Relaxed structures: F-43m ZnTe(110) on Fm-3m Li2Se(110)

1 cell of ZnTe(110) on 1 of Li2Se(110), with [1-10] along [1-10]; the film is strained by −2.2% and −2.2% in the plane and +1.7% along its normal. The learned potential PET-MAD placed the film on the substrate, for up to three pairs of terminations. DFT then relaxed up to 6 Å on each side of the interface, with the rest of the substrate held and the rest of the film rigid, and the same atoms of each slab alone.

The interface (18 Li, 9 Se, 9 Te and 9 Zn atoms), relaxed in r2SCAN+rVV10:
45
Lattice="4.2101 0 0 0 5.9539 0 0 0 50.4" pbc="T T F"
Se 0.004 5.953 6.885
Li 2.107 1.322 6.989
Li 2.109 4.629 6.983
Se 2.108 2.977 8.928
Li 4.21 1.465 8.968
Li 0 4.489 8.971
Se 0.001 0 11.081
Li 2.105 1.487 11.064
Li 2.109 4.47 11.065
Li 0 1.489 13.159
Se 2.105 2.977 13.159
Li 0 4.465 13.159
Se 0 0 15.264
Li 2.105 1.489 15.264
Li 2.105 4.465 15.264
Li 0 1.489 17.369
Se 2.105 2.977 17.369
Li 0 4.465 17.369
Li 2.1 1.488 19.449
Li 2.102 4.472 19.446
Se 4.207 0 19.467
Li 4.204 1.505 21.535
Se 2.098 2.985 21.538
Li 4.204 4.437 21.537
Li 2.094 1.37 23.475
Se 4.2 5.918 23.62
Li 2.098 4.422 23.735
Zn 4.201 1.162 25.827
Te 2.093 2.713 25.843
Zn 2.097 4.108 28.05
Te 4.201 5.624 27.984
Zn 4.202 1.113 30.167
Te 2.097 2.639 30.206
Zn 2.098 4.103 32.365
Te 4.203 5.631 32.366
Zn 4.203 1.126 34.553
Te 2.098 2.654 34.553
Zn 2.098 4.103 36.741
Te 4.203 5.631 36.741
Zn 4.202 1.138 38.892
Te 2.097 2.674 38.947
Te 4.198 5.621 41.065
Zn 2.094 4.073 41.207
Zn 4.191 1.597 42.756
Te 2.087 2.829 43.515

The strained slab of F-43m ZnTe(110) alone (9 Te and 9 Zn atoms), relaxed in r2SCAN+rVV10:
18
Lattice="4.2101 0 0 0 5.9539 0 0 0 32" pbc="T T F"
Te 2.088 2.836 7.036
Zn 4.192 1.605 7.798
Zn 2.095 4.079 9.348
Te 4.199 5.628 9.491
Te 2.095 2.679 11.604
Zn 4.202 1.143 11.663
Zn 2.098 4.103 13.814
Te 4.203 5.631 13.814
Zn 4.203 1.126 16.002
Te 2.098 2.654 16.002
Zn 2.098 4.103 18.189
Te 4.203 5.631 18.19
Zn 4.202 1.138 20.341
Te 2.097 2.674 20.396
Te 4.198 5.621 22.513
Zn 2.094 4.073 22.655
Zn 4.191 1.597 24.205
Te 2.087 2.829 24.964
